Relaxed structures from a DFT study of CF3C(O)CC(O)O adsorbed on Cu(111)

They can include metastable forms and reference structures, such as a clean host or a free molecule. Learned potentials proposed many of the starting structures, and made any amorphous part.

A slab (C4Cu100F3O3), relaxed in rev-vdW-DF2 with the first 50 atoms held:
110
Lattice="12.7551 0 0 -6.3776 11.0463 0 0 0 25" pbc="T T F"
Cu 1.275 0.736 6
Cu 3.826 0.736 6
Cu 6.378 0.736 6
Cu 8.929 0.736 6
Cu 11.48 0.736 6
Cu 0 2.946 6
Cu 2.551 2.946 6
Cu 5.102 2.946 6
Cu 7.653 2.946 6
Cu 10.204 2.946 6
Cu -1.276 5.155 6
Cu 1.275 5.155 6
Cu 3.826 5.155 6
Cu 6.378 5.155 6
Cu 8.929 5.155 6
Cu -2.551 7.364 6
Cu 0 7.364 6
Cu 2.551 7.364 6
Cu 5.102 7.364 6
Cu 7.653 7.364 6
Cu -3.827 9.573 6
Cu -1.276 9.573 6
Cu 1.275 9.573 6
Cu 3.826 9.573 6
Cu 6.378 9.573 6
Cu 0 0 8.083
Cu 2.551 0 8.083
Cu 5.102 0 8.083
Cu 7.653 0 8.083
Cu 10.204 0 8.083
Cu -1.276 2.209 8.083
Cu 1.276 2.209 8.083
Cu 3.826 2.209 8.083
Cu 6.378 2.209 8.083
Cu 8.929 2.209 8.083
Cu -2.551 4.418 8.083
Cu 0 4.418 8.083
Cu 2.551 4.418 8.083
Cu 5.102 4.418 8.083
Cu 7.653 4.418 8.083
Cu -3.827 6.628 8.083
Cu -1.276 6.628 8.083
Cu 1.275 6.628 8.083
Cu 3.826 6.628 8.083
Cu 6.378 6.628 8.083
Cu -5.102 8.837 8.083
Cu -2.551 8.837 8.083
Cu 0 8.837 8.083
Cu 2.551 8.837 8.083
Cu 5.102 8.837 8.083
Cu 5.101 1.474 10.142
Cu 10.192 1.472 10.142
Cu 6.379 3.688 10.141
Cu 8.914 3.692 10.142
Cu -2.558 5.9 10.144
Cu 5.103 5.893 10.14
Cu 7.658 5.908 10.14
Cu -3.828 8.119 10.144
Cu -1.28 8.105 10.144
Cu 6.384 8.11 10.134
Cu -2.553 10.318 10.148
Cu 2.543 10.301 10.148
Cu 5.097 10.297 10.136
Cu -0.002 1.468 10.163
Cu 2.545 1.498 10.196
Cu 7.647 1.471 10.153
Cu -1.279 3.675 10.158
Cu 1.271 3.667 10.161
Cu 3.831 3.696 10.156
Cu -0.001 5.879 10.159
Cu 2.534 5.879 10.181
Cu 1.29 8.072 10.191
Cu 3.811 8.076 10.17
Cu -5.1 10.348 10.178
Cu -0.003 10.303 10.15
Cu 3.852 0.738 12.207
Cu 6.38 0.718 12.218
Cu 8.897 0.719 12.214
Cu 11.401 0.686 12.17
Cu -0.156 2.916 12.214
Cu 5.16 2.929 12.199
Cu 7.648 2.938 12.219
Cu 10.13 2.936 12.198
Cu 2.659 3.018 12.244
Cu 1.126 5.094 12.241
Cu -1.36 5.167 12.215
Cu 3.932 5.177 12.201
Cu 6.426 5.158 12.191
Cu 8.91 5.164 12.216
Cu -2.573 7.382 12.213
Cu -0.046 7.36 12.208
Cu 5.17 7.405 12.182
Cu 7.667 7.383 12.209
Cu -3.826 9.592 12.216
Cu -1.284 9.573 12.216
Cu 1.261 9.557 12.216
Cu 3.808 9.56 12.2
Cu 6.372 9.585 12.204
Cu 1.267 0.73 12.299
Cu 2.521 7.357 12.319
O 0.772 2.11 13.842
C 1.908 4.22 13.842
O 3.301 6.179 13.813
C 1.665 2.951 14.353
C 2.564 5.329 14.591
F 2.615 1.038 15.393
C 2.391 2.369 15.577
F 3.592 2.943 15.788
O 2.39 5.54 15.772
F 1.645 2.506 16.689

A slab (C4Cu100F3O3), relaxed in rev-vdW-DF2 with the first 50 atoms held:
110
Lattice="12.7551 0 0 -6.3776 11.0463 0 0 0 25" pbc="T T F"
Cu 1.275 0.736 6
Cu 3.826 0.736 6
Cu 6.378 0.736 6
Cu 8.929 0.736 6
Cu 11.48 0.736 6
Cu 0 2.946 6
Cu 2.551 2.946 6
Cu 5.102 2.946 6
Cu 7.653 2.946 6
Cu 10.204 2.946 6
Cu -1.276 5.155 6
Cu 1.275 5.155 6
Cu 3.826 5.155 6
Cu 6.378 5.155 6
Cu 8.929 5.155 6
Cu -2.551 7.364 6
Cu 0 7.364 6
Cu 2.551 7.364 6
Cu 5.102 7.364 6
Cu 7.653 7.364 6
Cu -3.827 9.573 6
Cu -1.276 9.573 6
Cu 1.275 9.573 6
Cu 3.826 9.573 6
Cu 6.378 9.573 6
Cu 0 0 8.083
Cu 2.551 0 8.083
Cu 5.102 0 8.083
Cu 7.653 0 8.083
Cu 10.204 0 8.083
Cu -1.276 2.209 8.083
Cu 1.276 2.209 8.083
Cu 3.826 2.209 8.083
Cu 6.378 2.209 8.083
Cu 8.929 2.209 8.083
Cu -2.551 4.418 8.083
Cu 0 4.418 8.083
Cu 2.551 4.418 8.083
Cu 5.102 4.418 8.083
Cu 7.653 4.418 8.083
Cu -3.827 6.628 8.083
Cu -1.276 6.628 8.083
Cu 1.275 6.628 8.083
Cu 3.826 6.628 8.083
Cu 6.378 6.628 8.083
Cu -5.102 8.837 8.083
Cu -2.551 8.837 8.083
Cu 0 8.837 8.083
Cu 2.551 8.837 8.083
Cu 5.102 8.837 8.083
Cu 2.546 1.48 10.145
Cu 5.098 1.467 10.148
Cu 7.645 1.464 10.15
Cu 10.196 1.46 10.138
Cu 3.824 3.68 10.142
Cu 8.918 3.682 10.143
Cu -0.008 5.879 10.143
Cu 2.558 5.898 10.141
Cu 5.104 5.9 10.145
Cu 7.644 5.902 10.141
Cu -3.833 8.112 10.14
Cu -1.277 8.097 10.146
Cu 3.834 8.108 10.142
Cu 6.385 8.12 10.138
Cu -5.106 10.332 10.145
Cu -2.556 10.317 10.144
Cu 5.104 10.323 10.139
Cu -0.003 1.51 10.184
Cu -1.278 3.677 10.165
Cu 1.264 3.699 10.189
Cu 6.372 3.682 10.151
Cu -2.55 5.883 10.161
Cu 1.279 8.09 10.214
Cu 0.012 10.284 10.187
Cu 2.525 10.286 10.19
Cu 3.812 0.742 12.215
Cu 6.355 0.743 12.209
Cu 8.912 0.733 12.21
Cu 1.269 0.761 12.22
Cu 11.472 0.75 12.209
Cu 2.567 2.946 12.207
Cu 5.104 2.928 12.218
Cu 7.626 2.933 12.214
Cu 10.133 2.899 12.175
Cu -1.414 5.116 12.227
Cu 3.891 5.11 12.195
Cu 6.383 5.144 12.216
Cu 8.866 5.146 12.199
Cu 1.353 5.211 12.197
Cu -0.163 7.305 12.201
Cu -2.635 7.376 12.207
Cu 2.751 7.352 12.193
Cu 5.194 7.372 12.194
Cu 7.651 7.376 12.215
Cu -3.853 9.596 12.213
Cu -1.333 9.581 12.198
Cu 3.869 9.608 12.199
Cu 6.388 9.601 12.207
Cu -0.01 2.953 12.322
Cu 1.257 9.602 12.348
C 0.627 6.432 13.795
O -0.525 4.343 13.91
C 1.52 7.57 14.174
O 0.979 8.747 14.162
O 2.782 7.384 14.257
C 0.298 5.257 14.426
F 1.769 3.862 15.649
C 0.842 4.851 15.795
F 1.431 5.875 16.441
F -0.14 4.369 16.586

A slab (C4Cu100F3O3), relaxed in rev-vdW-DF2 with the first 50 atoms held:
110
Lattice="12.7551 0 0 -6.3776 11.0463 0 0 0 25" pbc="T T F"
Cu 1.275 0.736 6
Cu 3.826 0.736 6
Cu 6.378 0.736 6
Cu 8.929 0.736 6
Cu 11.48 0.736 6
Cu 0 2.946 6
Cu 2.551 2.946 6
Cu 5.102 2.946 6
Cu 7.653 2.946 6
Cu 10.204 2.946 6
Cu -1.276 5.155 6
Cu 1.275 5.155 6
Cu 3.826 5.155 6
Cu 6.378 5.155 6
Cu 8.929 5.155 6
Cu -2.551 7.364 6
Cu 0 7.364 6
Cu 2.551 7.364 6
Cu 5.102 7.364 6
Cu 7.653 7.364 6
Cu -3.827 9.573 6
Cu -1.276 9.573 6
Cu 1.275 9.573 6
Cu 3.826 9.573 6
Cu 6.378 9.573 6
Cu 0 0 8.083
Cu 2.551 0 8.083
Cu 5.102 0 8.083
Cu 7.653 0 8.083
Cu 10.204 0 8.083
Cu -1.276 2.209 8.083
Cu 1.276 2.209 8.083
Cu 3.826 2.209 8.083
Cu 6.378 2.209 8.083
Cu 8.929 2.209 8.083
Cu -2.551 4.418 8.083
Cu 0 4.418 8.083
Cu 2.551 4.418 8.083
Cu 5.102 4.418 8.083
Cu 7.653 4.418 8.083
Cu -3.827 6.628 8.083
Cu -1.276 6.628 8.083
Cu 1.275 6.628 8.083
Cu 3.826 6.628 8.083
Cu 6.378 6.628 8.083
Cu -5.102 8.837 8.083
Cu -2.551 8.837 8.083
Cu 0 8.837 8.083
Cu 2.551 8.837 8.083
Cu 5.102 8.837 8.083
Cu -0.016 1.481 10.14
Cu 2.546 1.48 10.146
Cu 5.103 1.477 10.145
Cu 7.651 1.46 10.131
Cu 10.193 1.466 10.141
Cu -1.286 3.682 10.146
Cu 1.27 3.688 10.15
Cu 3.827 3.692 10.149
Cu 6.385 3.694 10.144
Cu -0.008 5.894 10.147
Cu 1.272 8.098 10.148
Cu -5.101 10.314 10.149
Cu 2.541 10.303 10.145
Cu 5.093 10.308 10.143
Cu 8.925 3.693 10.154
Cu -2.559 5.883 10.156
Cu 2.549 5.896 10.153
Cu 5.108 5.902 10.153
Cu 7.664 5.913 10.19
Cu -3.821 8.109 10.162
Cu -1.293 8.097 10.184
Cu 3.829 8.103 10.152
Cu 6.408 8.096 10.187
Cu -2.547 10.314 10.156
Cu -0.027 10.289 10.18
Cu 6.375 0.745 12.199
Cu 8.918 0.722 12.206
Cu 11.461 0.74 12.213
Cu 1.235 0.801 12.193
Cu 3.822 0.831 12.187
Cu 7.628 2.894 12.177
Cu 10.217 2.904 12.194
Cu -0.004 2.957 12.216
Cu 2.543 2.982 12.213
Cu 5.101 2.969 12.209
Cu 8.925 5.049 12.24
Cu -1.246 5.123 12.204
Cu 1.285 5.163 12.217
Cu 3.826 5.174 12.217
Cu 6.351 5.159 12.198
Cu -2.536 7.272 12.234
Cu 0.017 7.348 12.208
Cu 2.557 7.37 12.217
Cu 5.116 7.378 12.216
Cu 1.269 9.566 12.213
Cu 3.81 9.575 12.215
Cu 6.332 9.616 12.21
Cu -3.896 9.696 12.187
Cu 7.69 7.471 12.337
Cu -1.263 9.59 12.292
O -2.67 9.72 13.749
C -3.608 7.505 13.899
O 8.414 5.252 14.139
C 8.569 6.436 14.611
C -2.997 8.674 14.583
O -2.704 8.72 15.759
C 7.965 6.593 16.032
F 6.937 5.726 16.186
F 7.472 7.831 16.245
F 8.882 6.316 16.979

A slab (C4Cu100F3O3), relaxed in rev-vdW-DF2 with the first 50 atoms held:
110
Lattice="12.7551 0 0 -6.3776 11.0463 0 0 0 25" pbc="T T F"
Cu 1.275 0.736 6
Cu 3.826 0.736 6
Cu 6.378 0.736 6
Cu 8.929 0.736 6
Cu 11.48 0.736 6
Cu 0 2.946 6
Cu 2.551 2.946 6
Cu 5.102 2.946 6
Cu 7.653 2.946 6
Cu 10.204 2.946 6
Cu -1.276 5.155 6
Cu 1.275 5.155 6
Cu 3.826 5.155 6
Cu 6.378 5.155 6
Cu 8.929 5.155 6
Cu -2.551 7.364 6
Cu 0 7.364 6
Cu 2.551 7.364 6
Cu 5.102 7.364 6
Cu 7.653 7.364 6
Cu -3.827 9.573 6
Cu -1.276 9.573 6
Cu 1.275 9.573 6
Cu 3.826 9.573 6
Cu 6.378 9.573 6
Cu 0 0 8.083
Cu 2.551 0 8.083
Cu 5.102 0 8.083
Cu 7.653 0 8.083
Cu 10.204 0 8.083
Cu -1.276 2.209 8.083
Cu 1.276 2.209 8.083
Cu 3.826 2.209 8.083
Cu 6.378 2.209 8.083
Cu 8.929 2.209 8.083
Cu -2.551 4.418 8.083
Cu 0 4.418 8.083
Cu 2.551 4.418 8.083
Cu 5.102 4.418 8.083
Cu 7.653 4.418 8.083
Cu -3.827 6.628 8.083
Cu -1.276 6.628 8.083
Cu 1.275 6.628 8.083
Cu 3.826 6.628 8.083
Cu 6.378 6.628 8.083
Cu -5.102 8.837 8.083
Cu -2.551 8.837 8.083
Cu 0 8.837 8.083
Cu 2.551 8.837 8.083
Cu 5.102 8.837 8.083
Cu -0.009 1.469 10.139
Cu 2.544 1.471 10.135
Cu 5.097 1.473 10.143
Cu 7.655 1.474 10.148
Cu 10.207 1.474 10.142
Cu 1.27 3.685 10.138
Cu 6.381 3.682 10.149
Cu 8.935 3.685 10.149
Cu 7.66 5.897 10.14
Cu -3.834 8.103 10.146
Cu -1.288 8.111 10.135
Cu 6.365 8.098 10.143
Cu -5.118 10.308 10.145
Cu -2.57 10.316 10.138
Cu -0.003 10.309 10.149
Cu 2.553 10.308 10.145
Cu 5.094 10.302 10.144
Cu -1.271 3.708 10.184
Cu 3.827 3.702 10.177
Cu -2.525 5.89 10.192
Cu -0.007 5.907 10.188
Cu 2.571 5.893 10.169
Cu 5.094 5.885 10.173
Cu 1.277 8.095 10.161
Cu 3.797 8.085 10.187
Cu 1.262 0.722 12.21
Cu 3.81 0.749 12.21
Cu 8.937 0.743 12.21
Cu 11.47 0.721 12.205
Cu 6.384 0.753 12.212
Cu 0.004 2.9 12.193
Cu 2.559 2.891 12.186
Cu 5.134 2.914 12.2
Cu 7.666 2.941 12.213
Cu 10.192 2.918 12.202
Cu 1.336 5.073 12.155
Cu 6.434 5.151 12.195
Cu 8.924 5.151 12.211
Cu -2.607 7.395 12.209
Cu 5.115 7.383 12.204
Cu 7.64 7.374 12.209
Cu -0.078 7.548 12.157
Cu -3.856 9.589 12.211
Cu 1.292 9.64 12.197
Cu 3.815 9.563 12.212
Cu 6.363 9.575 12.213
Cu -1.328 9.663 12.192
Cu -1.313 5.112 12.342
Cu 3.936 5.119 12.303
Cu 2.505 7.346 12.336
C 1.65 6.179 13.814
C 0.205 6.416 14.149
O -0.583 5.391 14.193
O -0.237 7.622 14.177
O 3.784 5.221 14.278
C 2.625 5.636 14.649
C 2.387 5.473 16.161
F 2.256 4.157 16.463
F 1.27 6.106 16.584
F 3.428 5.959 16.867
